Relaxed surfaces of C9Hf3Zr7SbTl (P3m1)

Miller indices refer to the conventional cell with roughly a = 3.3 Å, c = 31.4 Å. A slab's termination, or an adsorbate's site, needn't be the most stable one. Unless it was free, the lattice is the bulk crystal's, which may come from another functional.

A (0001) slab (9 C, 3 Hf, 1 Sb, 1 Tl and 7 Zr atoms), relaxed in PBEsol with the first 15 atoms held:
21
Lattice="3.308 0 0 -1.654 2.8648 0 0 0 43.6332" pbc="T T F"
Zr 0 1.91 12.581
C 0 0 13.867
Zr 1.654 0.955 15.228
C 0 1.91 16.574
Hf 0 0 17.876
C 1.654 0.955 19.196
Zr 0 1.91 20.536
C 0 0 21.892
Hf 1.654 0.955 23.2
C 0 1.91 24.517
Hf 0 0 25.836
C 1.654 0.955 27.146
Zr 0 1.91 28.487
C 0 0 29.853
Zr 1.654 0.955 31.145
Tl 0 1.91 7.411
Zr 0 0 9.966
C 1.654 0.955 11.12
C 0 1.91 32.591
Zr 0 0 33.772
Sb 1.654 0.955 36.196

A (10-13) slab (36 C, 12 Hf, 4 Sb, 4 Tl and 28 Zr atoms), relaxed in PBEsol with the first 32 atoms held:
84
Lattice="3.308 0 0 1.654 32.5158 0 0 0 25.7836" pbc="T T F"
C 1.654 3.81 10.851
Zr 3.308 29.445 10.946
C 3.308 22.509 11.025
Hf 3.308 2.293 11.425
C 3.308 9.31 11.368
C 1.654 27.9 11.512
Zr 1.654 21.016 11.606
Zr 1.654 7.666 11.908
C 1.654 0.769 11.998
C 3.308 19.348 12.139
Hf 3.308 26.375 12.085
C 3.308 6.167 12.487
Hf 1.654 31.762 12.571
C 1.654 24.867 12.661
Zr 1.654 17.994 12.758
Zr 1.654 4.598 13.047
Tl 3.308 15.358 13.026
C 3.308 30.248 13.146
Sb 1.654 12.477 13.226
Zr 3.308 23.316 13.226
Zr 3.308 9.951 13.524
C 3.308 3.052 13.614
Zr 1.654 28.688 13.708
C 1.654 21.752 13.788
C 1.654 8.553 14.131
Hf 1.654 1.536 14.188
C 3.308 27.143 14.275
Zr 3.308 20.259 14.369
Zr 3.308 6.909 14.671
C 3.308 0.012 14.761
Hf 1.654 25.618 14.847
C 1.654 18.591 14.902
Tl 3.308 16.658 7.177
Sb 1.654 13.83 7.39
Zr 1.654 5.949 7.691
C 3.308 31.461 7.819
Zr 3.308 24.715 7.878
C 3.308 4.604 8.084
Zr 3.308 11.449 8.072
Zr 1.654 30.147 8.242
C 1.654 23.329 8.267
C 1.654 10.081 8.591
Hf 1.654 3.002 8.812
C 3.308 28.567 8.781
Zr 3.308 21.765 8.941
Zr 3.308 8.51 9.214
C 3.308 1.606 9.268
C 1.654 20.18 9.389
Hf 1.654 27.174 9.422
C 1.654 6.9 9.637
C 3.308 25.598 9.846
Hf 3.308 32.503 9.768
Zr 3.308 18.809 9.914
Tl 1.654 16.184 10.119
Zr 3.308 5.376 10.351
Sb 3.308 13.311 10.394
C 1.654 30.986 10.363
Zr 1.654 24.071 10.525
Zr 1.654 10.737 10.794
Hf 3.308 31.011 15.249
C 1.654 5.4 15.267
C 3.308 24.113 15.437
Zr 3.308 17.175 15.559
Zr 3.308 3.852 15.865
Tl 1.654 14.475 15.97
Zr 1.654 22.552 16.039
C 1.654 29.518 15.964
Sb 3.308 11.651 16.153
C 1.654 2.205 16.349
Zr 1.654 9.154 16.296
Zr 3.308 27.88 16.398
C 3.308 20.897 16.552
Hf 3.308 0.825 16.803
C 3.308 7.846 16.835
Zr 1.654 19.491 17.009
C 1.654 26.446 17.002
Zr 1.654 6.176 17.402
Hf 3.308 24.905 17.518
C 3.308 31.744 17.515
C 3.308 4.931 17.806
C 3.308 17.874 17.776
Hf 1.654 30.427 17.881
C 1.654 23.632 17.978
Zr 1.654 16.608 18.2

A (10-12) slab (36 C, 12 Hf, 4 Sb, 4 Tl and 28 Zr atoms), relaxed in PBEsol with the first 26 atoms held:
84
Lattice="3.308 0 0 0 31.8785 0 0 0 26.2896" pbc="T T F"
C 1.654 3.285 11.747
C 0 18.877 11.684
C 1.654 24.42 11.726
C 0 29.823 11.742
C 0 8.81 11.786
Zr 1.654 17.581 12.418
Zr 0 22.924 12.423
Zr 1.654 28.317 12.438
Hf 0 1.824 12.451
Zr 1.654 7.219 12.466
Tl 0 14.979 12.913
C 1.654 21.414 13.118
C 0 26.828 13.136
C 1.654 0.356 13.153
C 0 5.776 13.173
Sb 1.654 12.125 13.362
Zr 0 19.978 13.826
Hf 1.654 25.358 13.838
Zr 1.654 4.261 13.867
Zr 0 9.635 13.878
Hf 0 30.767 13.856
C 1.654 18.362 14.502
C 0 23.905 14.544
C 0 2.77 14.565
C 1.654 8.295 14.604
C 1.654 29.308 14.56
Sb 1.654 13.022 7.504
C 0 27.561 7.749
C 0 6.556 7.768
Zr 0 10.602 8.212
Zr 1.654 5.271 8.292
Hf 1.654 26.332 8.321
Zr 0 20.885 8.358
Hf 0 31.708 8.459
C 1.654 19.475 8.877
C 1.654 30.458 8.932
C 0 3.748 8.999
C 1.654 9.409 8.952
C 0 24.866 8.97
Tl 1.654 15.52 9.536
Zr 0 7.713 9.587
Zr 0 18.099 9.577
Zr 0 28.774 9.584
Hf 1.654 2.42 9.749
Zr 1.654 23.485 9.691
C 0 21.914 10.244
C 0 0.864 10.311
C 1.654 6.282 10.338
C 1.654 27.333 10.325
Sb 0 12.673 10.361
Zr 1.654 10.13 11.038
Zr 1.654 20.466 11.035
Zr 0 4.813 11.1
Hf 0 25.884 11.081
Hf 1.654 31.258 11.107
Hf 1.654 1.3 15.204
Zr 1.654 22.373 15.188
Zr 0 27.825 15.196
Zr 0 6.713 15.251
Zr 0 17.07 15.283
Tl 1.654 14.434 15.732
C 0 31.722 15.95
C 1.654 5.258 16.036
C 0 20.902 15.96
C 1.654 26.326 16.015
Hf 0 24.769 16.543
Zr 0 3.684 16.599
Zr 1.654 9.056 16.739
Sb 0 11.474 16.663
Zr 1.654 19.475 16.715
Hf 1.654 30.307 16.678
C 1.654 2.303 17.32
C 1.654 23.444 17.301
C 0 7.637 17.43
C 0 17.73 17.375
C 0 28.679 17.371
Zr 1.654 6.243 17.943
Zr 1.654 27.41 17.876
Hf 0 0.832 17.964
Zr 0 21.916 18
Zr 1.654 16.558 18.057
Tl 0 13.936 18.484
C 1.654 20.625 18.522
C 1.654 31.471 18.524

A (10-12) slab (36 C, 12 Hf, 4 Sb, 4 Tl and 28 Zr atoms), relaxed in PBEsol with the first 31 atoms held:
84
Lattice="3.308 0 0 0 31.8785 0 0 0 26.0831" pbc="T T F"
C 0 3.8 11.521
C 1.654 19.392 11.458
C 0 24.935 11.5
C 1.654 30.338 11.516
C 1.654 9.324 11.56
Hf 1.654 2.339 12.225
Zr 0 7.734 12.24
Zr 0 18.096 12.192
Zr 1.654 23.439 12.197
Zr 0 28.832 12.212
Tl 1.654 15.494 12.687
C 0 0.871 12.927
C 1.654 6.291 12.947
C 0 21.929 12.892
C 1.654 27.342 12.91
Sb 0 12.64 13.136
Zr 0 4.776 13.641
Zr 1.654 20.492 13.6
Hf 0 25.873 13.612
Hf 1.654 31.282 13.63
Zr 1.654 10.15 13.652
C 1.654 3.285 14.339
C 0 18.877 14.276
C 1.654 24.42 14.318
C 0 29.823 14.334
C 0 8.81 14.378
Hf 0 1.824 15.043
Zr 1.654 17.581 15.01
Zr 0 22.924 15.015
Zr 1.654 28.317 15.03
Zr 1.654 7.219 15.058
Sb 0 13.482 7.282
Zr 1.654 11.1 8.025
Zr 1.654 21.419 8.117
Hf 1.654 0.366 8.218
Zr 0 5.708 8.183
Hf 0 26.812 8.191
C 1.654 4.365 8.719
C 0 9.831 8.73
C 0 20.009 8.652
C 1.654 25.513 8.706
C 0 30.929 8.725
Tl 0 16.047 9.272
Zr 1.654 18.63 9.339
Hf 0 2.892 9.527
Zr 1.654 8.321 9.495
Zr 0 23.969 9.478
Zr 1.654 29.389 9.491
C 1.654 22.463 10.025
C 0 27.864 10.048
C 1.654 1.396 10.086
C 0 6.78 10.064
Sb 1.654 13.204 10.151
Zr 0 10.701 10.847
Zr 0 20.982 10.804
Zr 1.654 5.334 10.888
Hf 1.654 26.401 10.876
Hf 0 31.808 10.899
Tl 0 14.947 15.521
C 1.654 0.358 15.731
C 1.654 21.404 15.74
C 0 26.831 15.73
C 0 5.776 15.78
Sb 1.654 12.081 16.356
Hf 1.654 25.36 16.449
Zr 1.654 4.281 16.501
Zr 0 9.59 16.502
Zr 0 19.981 16.477
Hf 0 30.769 16.45
C 0 2.751 17.126
C 1.654 8.329 17.145
C 1.654 18.231 17.115
C 0 23.887 17.094
C 1.654 29.304 17.097
Hf 1.654 1.35 17.741
Zr 0 6.723 17.844
Zr 0 17.076 17.819
Zr 1.654 22.422 17.787
Zr 0 27.858 17.769
C 0 0.124 18.332
Tl 1.654 14.456 18.307
C 0 21.115 18.309
C 1.654 26.587 18.323
C 1.654 5.523 18.374

A (10-11) slab (36 C, 12 Hf, 4 Sb, 4 Tl and 28 Zr atoms), relaxed in PBEsol with the first 32 atoms held:
84
Lattice="3.308 0 0 1.654 31.49 0 0 0 26.1709" pbc="T T F"
C 1.654 20.066 10.93
Zr 3.308 11.318 11.089
C 1.654 2.011 11.198
Zr 1.654 24.163 11.304
Zr 1.654 5.964 11.559
C 1.654 28.114 11.665
Zr 3.308 18.84 11.777
C 1.654 10.048 11.932
Hf 3.308 0.612 12.029
C 3.308 22.721 12.131
C 3.308 4.542 12.388
Tl 1.654 16.293 12.503
Hf 3.308 26.713 12.496
Zr 3.308 8.524 12.752
C 3.308 30.712 12.861
Zr 1.654 21.353 12.965
Hf 1.654 3.15 13.22
Sb 3.308 13.491 13.206
C 1.654 25.329 13.328
C 1.654 7.15 13.585
Zr 1.654 29.275 13.689
C 3.308 19.805 13.783
Zr 1.654 11.057 13.942
C 3.308 1.75 14.051
Zr 3.308 23.902 14.157
Zr 3.308 5.703 14.412
C 3.308 27.854 14.518
Zr 1.654 18.58 14.63
C 3.308 9.787 14.785
Hf 1.654 0.351 14.882
C 1.654 22.46 14.984
C 1.654 4.281 15.241
Sb 3.308 13.772 7.206
Hf 1.654 3.556 7.742
C 1.654 25.649 7.882
C 1.654 7.565 8.133
Zr 1.654 11.466 8.19
Zr 1.654 29.701 8.181
C 3.308 20.085 8.288
C 3.308 2.303 8.359
Zr 3.308 24.422 8.501
Zr 3.308 6.321 8.715
C 3.308 28.497 8.816
Zr 1.654 19.077 8.899
C 3.308 10.402 9.086
Tl 3.308 16.405 9.06
Hf 1.654 0.906 9.322
C 1.654 23.003 9.325
C 1.654 4.734 9.494
Hf 1.654 26.929 9.642
Zr 1.654 8.784 9.869
C 1.654 30.981 9.939
Zr 3.308 21.609 10.039
Sb 1.654 13.74 10.128
Hf 3.308 3.449 10.448
C 3.308 25.601 10.47
C 3.308 7.392 10.706
Zr 3.308 29.508 10.908
Tl 3.308 15.992 15.343
Hf 1.654 26.466 15.281
Zr 1.654 8.269 15.565
C 1.654 30.436 15.72
Zr 3.308 21.029 15.772
Hf 3.308 2.881 16.084
C 3.308 25.051 16.235
C 3.308 6.94 16.472
Sb 1.654 13.146 16.516
Zr 3.308 29.074 16.568
C 1.654 19.585 16.653
C 1.654 1.478 16.848
Zr 3.308 10.743 16.843
Zr 1.654 23.543 16.914
Zr 1.654 5.384 17.186
C 1.654 27.464 17.37
Zr 3.308 18.33 17.478
Hf 3.308 0.136 17.625
C 1.654 9.396 17.669
C 3.308 4.21 17.861
C 3.308 22.154 17.866
Hf 3.308 26.273 17.97
Tl 1.654 15.779 18.141
Zr 3.308 8.058 18.292
C 3.308 30.441 18.315
Zr 1.654 20.827 18.487
